Relaxed surfaces of AgAsCu2S4 (I-42m)

Miller indices refer to the conventional cell with roughly a = 5.5 Å, c = 10.3 Å. A slab's termination, or an adsorbate's site, needn't be the most stable one. Unless it was free, the lattice is the bulk crystal's, which may come from another functional.

A (001) slab (3 Ag, 3 As, 6 Cu and 12 S atoms), relaxed in r2SCAN+rVV10:
24
Lattice="5.5081 0 0 0 5.5081 0 0 0 29.5662" pbc="T T F"
Cu 0 2.754 8.24
S 4.192 1.098 8.321
S 1.316 4.41 8.321
Ag 2.754 2.754 9.614
As 0 0 9.73
S 1.255 1.262 11.081
S 4.253 4.247 11.081
Cu 2.754 0 12.25
Cu 0 2.754 12.253
S 4.004 1.502 13.427
S 1.504 4.006 13.427
Ag 0 0 14.783
As 2.754 2.754 14.783
S 1.504 1.502 16.139
S 4.004 4.006 16.139
Cu 2.754 0 17.316
Cu 0 2.754 17.313
S 4.253 1.262 18.485
S 1.255 4.247 18.485
As 0 0 19.836
Ag 2.754 2.754 19.952
S 1.316 1.098 21.245
S 4.192 4.41 21.245
Cu 0 2.754 21.326

A (001) slab (3 Ag, 3 As, 6 Cu and 12 S atoms), relaxed in r2SCAN+rVV10 with the first 8 atoms held:
24
Lattice="5.5081 0 0 0 5.5081 0 0 0 28.2097" pbc="T T F"
S 1.251 1.251 12.255
S 4.257 4.257 12.255
Cu 2.754 0 13.427
Cu 0 2.754 13.427
S 4.005 1.503 14.598
S 1.503 4.005 14.598
Ag 0 0 15.954
As 2.754 2.754 15.954
S 2.007 2.007 7.392
S 3.501 3.501 7.391
Cu 2.754 0 8.274
Cu 0 2.754 8.274
S 4.295 1.214 9.532
S 1.214 4.295 9.532
As 0 0 10.894
Ag 2.754 2.754 10.899
S 1.491 1.491 17.315
S 4.011 4.011 17.319
Cu 2.724 0.007 18.493
Cu 0.007 2.724 18.493
S 4.245 1.21 19.696
S 1.21 4.245 19.696
Ag 3.473 3.473 20.526
As 5.271 5.271 21.079

A (102) slab (6 Ag, 6 As, 12 Cu and 24 S atoms), relaxed in r2SCAN+rVV10:
48
Lattice="5.5081 0 0 0 14.9527 0 0 0 24.018" pbc="T T F"
S 1.635 7.031 7.048
S 1.154 3.596 7.19
As 2.982 8.841 7.204
S 1.444 10.48 7.366
S 1.323 14.241 7.452
Ag 2.294 1.585 7.776
Cu 2.489 5.196 7.912
Cu 2.424 12.36 7.98
Ag 0.126 6.893 9.021
S 4.348 12.334 9.025
Cu 0.19 3.067 9.109
Cu 0.063 10.387 9.142
As 0.01 14.269 9.191
S 4.295 1.222 9.262
S 4.125 4.771 9.33
S 3.999 8.775 9.251
Cu 2.834 1.07 11.016
S 1.508 2.956 11.019
Ag 2.744 12.34 10.965
As 2.783 4.785 11.132
Cu 2.763 8.488 11.121
S 1.304 10.242 11.059
S 1.252 14.35 11.081
S 1.488 6.625 11.18
S 4.242 8.438 12.838
S 4.006 0.713 12.937
Cu 0.009 6.575 12.897
As 0.029 10.278 12.886
S 4.058 4.821 12.959
S 4.262 12.107 12.999
Cu 0.08 13.993 13.002
Ag 5.498 2.723 13.053
S 1.371 10.292 14.688
As 2.764 0.794 14.827
S 1.245 6.288 14.767
S 1.541 13.841 14.756
Cu 2.817 4.676 14.876
Cu 2.944 11.996 14.909
S 1.594 2.729 14.993
Ag 2.88 8.17 14.997
Cu 5.178 2.703 16.038
Cu 5.243 9.867 16.106
Ag 5.048 13.478 16.242
S 4.077 0.822 16.566
S 4.198 4.582 16.652
As 0.228 6.221 16.814
S 3.908 11.467 16.828
S 4.389 8.032 16.97

A (102) slab (6 Ag, 6 As, 12 Cu and 24 S atoms), relaxed in r2SCAN+rVV10:
48
Lattice="5.5081 0 0 0 14.9527 0 0 0 24.018" pbc="T T F"
S 0.95 3.465 7.038
S 1.69 6.898 7.136
As 3.016 8.734 7.226
S 1.476 10.401 7.374
S 1.362 14.257 7.47
Ag 2.354 1.675 7.8
Cu 2.372 4.877 7.862
Cu 2.411 12.323 7.953
Ag 0.137 6.877 9.048
S 4.357 12.31 8.987
Cu 0.184 3.092 9.089
Cu 0.083 10.37 9.143
As 0.018 14.254 9.18
S 4.307 1.215 9.287
S 4.082 4.788 9.3
S 4.028 8.751 9.273
Ag 2.779 12.345 10.947
Cu 2.811 1.071 11.018
S 1.497 2.967 11.007
As 2.8 4.783 11.131
Cu 2.775 8.496 11.133
S 1.325 10.251 11.063
S 1.246 14.332 11.078
S 1.517 6.622 11.187
S 4.271 8.44 12.831
S 4 0.731 12.94
Cu 0.021 6.567 12.885
As 0.046 10.279 12.887
S 4.079 4.812 12.955
S 4.251 12.096 13.011
Cu 0.057 13.992 13
Ag 0.025 2.717 13.071
S 1.274 6.312 14.745
S 1.328 10.275 14.718
S 1.553 13.848 14.731
As 2.772 0.809 14.838
Cu 2.837 4.693 14.875
Cu 2.938 11.971 14.929
S 1.603 2.752 15.031
Ag 2.891 8.186 14.97
Cu 5.165 2.74 16.065
Cu 5.126 10.186 16.156
Ag 5.108 13.388 16.218
S 4.116 0.806 16.548
S 4.23 4.662 16.644
As 0.262 6.329 16.792
S 4.444 8.165 16.882
S 3.704 11.598 16.98

A (101) slab (6 Ag, 6 As, 12 Cu and 24 S atoms), relaxed in r2SCAN+rVV10 with the first 18 atoms held:
48
Lattice="6.3817 0 0 -1.6277 9.9375 0 0 0 28.9107" pbc="T T F"
Ag 4.005 1.137 12.037
Ag 0 6.106 12.037
S 2.93 3.317 12.708
S -1.075 8.286 12.708
Cu 0.814 2.664 13.246
Cu 3.191 7.632 13.246
S -0.223 4.546 14.006
S 2.154 9.515 14.006
As 4.005 4.19 14.455
As 0 9.159 14.455
S 0.553 1.122 14.905
S 2.93 6.091 14.905
Cu 4.819 0.748 15.665
Cu 0.814 5.717 15.665
S 3.999 2.806 16.203
S -0.005 7.775 16.203
Ag 1.628 2.274 16.874
Ag 4.005 7.243 16.874
S 5.204 2.502 7.827
S 1.424 7.02 7.897
Ag 5.914 0.297 8.033
Cu 3.385 1.792 8.994
S 2.045 3.563 8.995
Cu -0.393 6.523 9.005
S 4.549 8.211 9.145
As -0.005 3.097 9.633
As 2.339 7.939 9.591
S 1.26 9.901 10.077
S 5.205 4.89 10.206
Cu 3.013 4.533 10.784
Cu -0.886 9.515 10.776
S 0.018 1.655 11.353
S 2.375 6.633 11.399
S 0.492 4.423 17.483
S 2.965 9.469 17.584
Cu 4.804 3.708 18.137
Cu 0.915 8.628 18.125
S 1.522 0.643 18.779
S 3.691 5.605 18.776
As 5.73 0.473 19.299
As 1.541 5.157 19.295
S 0.392 7.064 19.738
Cu 2.591 2.218 19.858
S 4.775 2.351 19.939
Cu 4.543 7.212 19.975
Ag 2.089 8.253 20.812
S 1.502 3.839 20.953
S 4.25 9.105 21.119

A (112) slab (4 Ag, 4 As, 8 Cu and 16 S atoms), relaxed in r2SCAN+rVV10 with the first 16 atoms held:
32
Lattice="6.3817 0 0 0 7.7896 0 0 0 24.512" pbc="T T F"
S 2.93 1.769 10.313
S 6.376 3.895 10.285
S 2.93 6.02 10.313
S 6.159 0 10.568
As 4.005 0 11.141
Cu 0.814 1.947 11.141
Ag 4.005 3.895 11.141
Cu 0.814 5.842 11.141
S 3.999 0 13.371
S 0.553 2.126 13.399
S 0.553 5.664 13.399
S 3.782 3.895 13.653
Ag 1.628 0 14.227
Cu 4.819 1.947 14.227
As 1.628 3.895 14.227
Cu 4.819 5.842 14.227
S 2.48 0 7.119
S 5.324 2.11 7.299
S 5.324 5.68 7.299
S 2.118 3.895 7.411
Ag 0.221 0 7.959
Cu 3.134 1.916 7.972
As 6.354 3.895 8.045
Cu 3.134 5.873 7.972
S 4.543 1.712 16.487
S 1.603 3.895 16.483
S 4.543 6.077 16.487
Cu 2.361 1.827 16.709
Cu 2.361 5.962 16.709
Ag 5.528 3.895 16.804
S 1.219 0 16.888
As 5.451 0 17.658

A (213) slab (6 Ag, 6 As, 12 Cu and 24 S atoms), relaxed in r2SCAN+rVV10 with the first 18 atoms held:
48
Lattice="6.3817 0 0 2.377 12.0848 0 0 0 26.0929" pbc="T T F"
Cu 7.196 8.627 10.938
S 0.553 0.691 11.177
Ag 4.005 10.509 11.435
Cu 4.819 0.307 11.932
S 3.782 2.337 11.875
S 6.935 4.112 12.081
As 1.628 2.19 12.43
S 3.999 6.175 12.596
Cu 4.819 4.073 12.927
S 6.935 8.223 13.166
Ag 1.628 5.956 13.424
Cu 4.819 7.839 13.921
S 3.782 9.868 13.864
S 6.935 11.644 14.07
As 8.009 9.722 14.418
S 1.622 1.621 14.585
Cu 4.819 11.605 14.915
S 4.558 3.669 15.155
S 5.301 10.178 7.118
S 8.514 11.651 7.776
Ag 6.009 8.238 8.224
S 3.003 1.35 8.287
S 6.531 3.273 8.27
Cu 3.452 9.998 8.422
As 6.414 11.54 8.486
Cu 0.813 1.267 8.9
S 2.98 5.169 9.223
Ag 4.455 3.089 9.463
Cu 7.23 4.636 9.815
S 6.229 6.72 9.995
S 2.904 8.661 10.064
As 3.986 6.671 10.429
S 6.398 10.74 10.605
Ag 5.583 1.343 15.681
S 1.397 5.192 15.837
Cu 2.509 3.167 15.987
S 4.628 7.106 16.086
Cu 2.44 7.04 16.258
As 5.621 5.116 16.491
S 8.049 9.108 16.592
Ag 5.603 9.156 16.987
S 4.542 11.301 17.161
Cu 2.347 11.093 17.358
S 2.26 2.608 18.149
S 5.286 0.715 18.159
Cu 6.422 2.606 18.23
S 5.448 4.589 18.531
As 3.021 0.62 18.757

A (111) slab (6 Ag, 6 As, 12 Cu and 24 S atoms), relaxed in r2SCAN+rVV10 with the first 19 atoms held:
48
Lattice="7.7896 0 0 -3.8948 10.835 0 0 0 24.9821" pbc="T T F"
As 0 4.717 10.513
Ag 3.895 4.717 10.513
S 3.895 0.63 10.834
S 0 0.502 11.167
Cu 1.947 1.659 11.422
Cu 5.842 1.659 11.422
S -2.126 8.169 11.843
S 2.126 8.169 11.843
Ag 0 9.435 12.33
As 3.895 9.435 12.33
S 0 5.347 12.652
S 3.895 5.219 12.984
Cu -1.947 6.376 13.239
Cu 1.947 6.376 13.239
S 2.126 2.052 13.66
S 5.664 2.052 13.66
Ag 0 3.317 14.148
As 3.895 3.317 14.148
S 3.895 10.065 14.469
S 0 2.303 7.078
S 3.895 1.719 7.547
Cu 1.863 2.424 8.099
Cu 5.927 2.424 8.099
S -1.811 9.525 8.315
S 1.811 9.525 8.315
Ag 0 0.215 8.456
As 0 10.659 8.732
S 3.895 6.668 9.016
S 0 6.533 9.281
Cu -2.007 7.628 9.593
Cu 2.007 7.628 9.593
S 1.819 3.441 10.069
S 5.97 3.441 10.069
S 0 9.8 14.785
Cu 1.981 0.218 15.074
Cu 5.809 0.218 15.074
S -1.723 6.758 15.482
S 1.723 6.758 15.482
Ag 3.895 7.854 15.583
As 0 8.053 16.246
S 3.895 3.849 16.319
Cu 1.823 4.698 16.289
Cu 5.966 4.698 16.289
S 0 3.606 16.75
Ag 3.895 1.452 17.188
S 1.696 0.388 17.306
S 6.094 0.388 17.306
As 0 1.646 18.029

A (103) slab (8 Ag, 8 As, 16 Cu and 32 S atoms), relaxed in r2SCAN+rVV10:
64
Lattice="5.5081 0 0 0 19.372 0 0 0 25.8992" pbc="T T F"
S 4.307 4.546 7.233
As 4.773 2.49 7.821
S 2.165 13.265 8.045
S 4.039 7.983 8.297
S 1.349 17.322 8.321
Cu 5.271 6.114 8.475
Cu 2.373 15.361 8.668
S 1.234 2.465 8.88
Ag 2.206 0.181 9.048
Cu 3.101 3.993 9.08
Ag 4.969 10.15 9.127
S 3.839 12.346 9.124
Cu 0.346 13.585 9.365
S 1.653 5.769 9.502
S 4.412 15.344 9.718
As 2.773 7.663 10.046
As 0.034 17.192 10.071
S 4.322 19.066 10.401
S 1.542 9.483 10.504
Cu 0.189 1.511 10.683
Cu 2.964 11.308 10.921
S 4.055 3.189 11.005
Ag 5.414 5.3 11.292
S 1.278 12.831 11.335
Ag 2.665 14.968 11.568
S 4.027 7.316 11.882
S 1.276 17.018 11.945
Cu 2.876 18.654 12.12
Cu 0.099 8.953 12.19
S 1.552 1.131 12.444
S 4.259 10.756 12.675
As 2.741 2.976 12.816
As 5.495 12.566 13.083
S 1.505 4.785 13.225
S 4.306 14.411 13.455
Cu 2.853 6.589 13.709
Cu 0.122 16.26 13.779
S 1.273 8.226 14.017
S 4.03 17.896 13.954
Ag 5.419 0.574 14.331
S 4.032 2.711 14.564
Ag 2.66 10.242 14.608
S 1.301 12.353 14.894
Cu 0.21 4.234 14.978
Cu 2.943 14.031 15.216
S 4.296 6.058 15.396
S 1.567 15.848 15.498
As 2.788 17.722 15.828
As 0.019 7.879 15.853
S 1.658 0.198 16.181
S 4.408 9.773 16.397
Cu 3.1 1.957 16.534
S 1.085 3.196 16.775
Ag 2.215 5.391 16.772
Cu 0.347 11.549 16.819
Ag 4.96 15.361 16.851
S 3.988 13.077 17.019
Cu 5.127 0.181 17.231
Cu 2.517 9.427 17.425
S 1.285 7.559 17.602
S 4.103 17.592 17.578
S 4.919 2.277 17.854
As 2.019 13.052 18.078
S 1.553 10.996 18.666

A (211) slab (5 Ag, 5 As, 10 Cu and 20 S atoms), relaxed in r2SCAN+rVV10 with the first 16 atoms held:
40
Lattice="6.3817 0 0 -0.7493 10.042 0 0 0 27.1215" pbc="T T F"
Cu 4.819 4.932 11.388
S 2.702 5.626 11.874
Ag 4.005 1.333 11.987
S 1.633 2.122 12.319
Cu 2.442 7.776 12.585
S 0.325 8.608 12.742
As 1.628 4.177 13.183
S 5.855 4.706 13.406
Cu 0.814 0.578 13.782
S 5.079 1.272 14.267
Ag 5.632 7.021 14.38
S 3.261 7.81 14.712
Cu 4.819 3.422 14.978
S 2.702 4.254 15.135
As 3.255 9.865 15.576
S 1.85 0.351 15.799
S 3.716 1.067 7.365
Ag 5.884 0.488 8.033
As 3.868 3.187 8.21
S 1.675 3.395 8.536
Cu 2.675 9.963 9.236
S 0.454 9.977 9.543
Ag 1.235 5.342 9.894
S 5.501 6.524 9.856
Cu 0.699 2.156 10.169
S 4.912 2.937 10.284
As 5.663 8.485 10.79
S 3.498 9.044 11.045
Cu 2.612 6.254 16.235
S 0.414 6.839 16.635
Cu -0.218 8.922 16.767
S 5.886 3.404 16.96
Ag 1.934 2.557 17.165
S 4.271 9.809 17.536
Cu 4.629 1.921 18.014
As 5.711 5.414 18.01
S 3.622 6.159 18.236
Cu 2.293 4.617 19.12
S 3.158 2.68 19.336
S 0.363 5.405 19.866

A (114) slab (5 Ag, 5 As, 10 Cu and 20 S atoms), relaxed in r2SCAN+rVV10 with the first 16 atoms held:
40
Lattice="7.7896 0 0 3.8948 9.2862 0 0 0 23.9607" pbc="T T F"
S 1.769 2.014 10.322
S 6.02 2.014 10.322
Cu 5.842 9.029 10.4
Cu 9.737 9.029 10.4
S 3.895 5.274 11.441
Ag 3.895 2.752 11.46
As 7.79 2.752 11.46
S 7.79 4.975 11.635
S 6.02 8.033 12.442
S 9.559 8.033 12.442
Cu 5.842 5.762 12.52
Cu 9.737 5.762 12.52
S 7.79 2.007 13.561
Ag 3.895 8.771 13.58
As 7.79 8.771 13.58
S 3.895 1.708 13.755
S 7.79 2.716 6.922
As 3.895 0.116 7.29
S 3.895 2.247 7.517
Ag 7.79 0.529 7.785
Cu 1.822 2.972 8.188
Cu 5.967 2.972 8.188
S 5.659 5.249 8.17
S 9.92 5.249 8.17
As 3.895 5.897 9.269
Ag 7.79 6.023 9.293
S 7.79 8.553 9.333
S 3.895 8.178 9.514
S 2.197 4.713 14.58
S 5.592 4.713 14.58
Cu 1.948 2.37 14.764
Cu 5.842 2.37 14.764
Ag 7.79 5.599 15.174
S 7.79 8.097 15.74
S 3.895 7.649 15.901
As 3.895 5.349 15.963
Cu 5.743 8.964 16.068
Cu 9.836 8.964 16.068
S 1.065 1.627 16.701
S 6.724 1.627 16.701
